Relaxed structures: Si/Si0.03125Ge0.96875 on Si0.6875Ge0.3125(001)

Each layer is strained to the substrate's lattice, and an alloy is one quasirandom cell.

Bulk Si0.03125Ge0.96875, strained in its (001) plane (Si0.03125Ge0.96875), relaxed in r2SCAN+rVV10:
{"group": "P-4m2", "cell": {"a": 7.778, "c": 11.495}, "sites": [["Ge", "1a", 0, 0, 0], ["Ge", "1c", 0.5, 0.5, 0.5], ["Ge", "1d", 0, 0, 0.5], ["Ge", "2g", 0, 0.5, 0.5001], ["Ge", "2g", 0, 0.5, 0], ["Ge", "4j", 0, 0.25, 0.8749], ["Ge", "4j", 0, 0.2506, 0.3745], ["Ge", "4k", 0.25, 0.5, 0.6251], ["Ge", "4k", 0.2535, 0.5, 0.123], ["Ge", "8l", 0.2505, 0.2506, 0.2495], ["Si", "1b", 0.5, 0.5, 0]]}

A superlattice of the two layers (46 Ge and 50 Si atoms), relaxed in r2SCAN:
96
Lattice="7.7782 0 0 0 7.7782 0 0 0 33.3805" pbc="T T T"
Si 0 0 0.689
Si 3.889 0 0.687
Si 0 3.889 0.687
Si 3.889 3.889 0.676
Si 1.945 0 2.024
Si 5.833 0 2.024
Si 1.947 3.889 2.02
Si 5.831 3.889 2.02
Si 1.945 1.945 3.366
Si 5.833 1.945 3.366
Si 1.945 5.833 3.366
Si 5.833 5.833 3.366
Si 0 1.945 4.71
Si 3.889 1.945 4.711
Si 0 5.833 4.71
Si 3.889 5.833 4.711
Si 0 0 6.054
Si 3.889 0 6.054
Si 0 3.889 6.054
Si 3.889 3.889 6.055
Si 1.945 0 7.399
Si 5.834 0 7.399
Si 1.945 3.889 7.398
Si 5.834 3.889 7.398
Si 1.945 1.945 8.743
Si 5.833 1.945 8.743
Si 1.945 5.833 8.743
Si 5.833 5.833 8.743
Si 0 1.945 10.086
Si 3.889 1.946 10.088
Si 0 5.833 10.086
Si 3.889 5.832 10.088
Si 0 0 11.428
Si 3.889 0 11.43
Si 0 3.889 11.431
Si 3.889 3.889 11.437
Si 1.944 0 12.772
Si 5.834 0 12.772
Si 1.941 3.889 12.78
Si 5.837 3.889 12.78
Si 1.94 1.94 14.121
Si 5.838 1.94 14.121
Si 1.94 5.838 14.121
Si 5.838 5.838 14.121
Si 3.889 1.943 15.448
Si 3.889 5.835 15.448
Si 0 1.92 15.47
Si 0 5.858 15.47
Si 0 0 16.835
Ge 3.889 0 16.834
Ge 0 3.889 16.834
Ge 3.889 3.889 16.832
Ge 1.917 0 18.254
Ge 5.862 0 18.254
Ge 1.945 3.889 18.279
Ge 5.833 3.889 18.279
Ge 1.941 1.939 19.711
Ge 5.837 1.939 19.711
Ge 1.941 5.839 19.711
Ge 5.837 5.839 19.711
Ge 0 1.944 21.157
Ge 3.889 1.941 21.152
Ge 0 5.834 21.157
Ge 3.889 5.837 21.152
Ge 0 0 22.598
Ge 3.889 0 22.599
Ge 0 3.889 22.598
Ge 3.889 3.889 22.599
Ge 1.944 0 24.039
Ge 5.834 0 24.039
Ge 1.94 3.889 24.045
Ge 5.838 3.889 24.045
Ge 1.94 1.941 25.485
Ge 5.839 1.941 25.485
Ge 1.939 5.837 25.485
Ge 5.839 5.837 25.485
Ge 0 1.917 26.941
Ge 3.889 1.944 26.918
Ge 3.889 5.834 26.918
Ge 0 5.861 26.941
Si 0 0 28.357
Ge 3.889 0 28.358
Ge 0 3.889 28.358
Ge 3.889 3.889 28.358
Ge 1.916 0 29.773
Ge 5.862 0 29.773
Ge 1.944 3.889 29.799
Ge 5.834 3.889 29.799
Ge 1.94 1.939 31.229
Ge 5.838 1.939 31.229
Ge 1.94 5.839 31.229
Ge 5.838 5.84 31.229
Ge 0 1.944 32.682
Ge 3.889 1.938 32.672
Ge 0 5.834 32.682
Ge 3.889 5.84 32.672
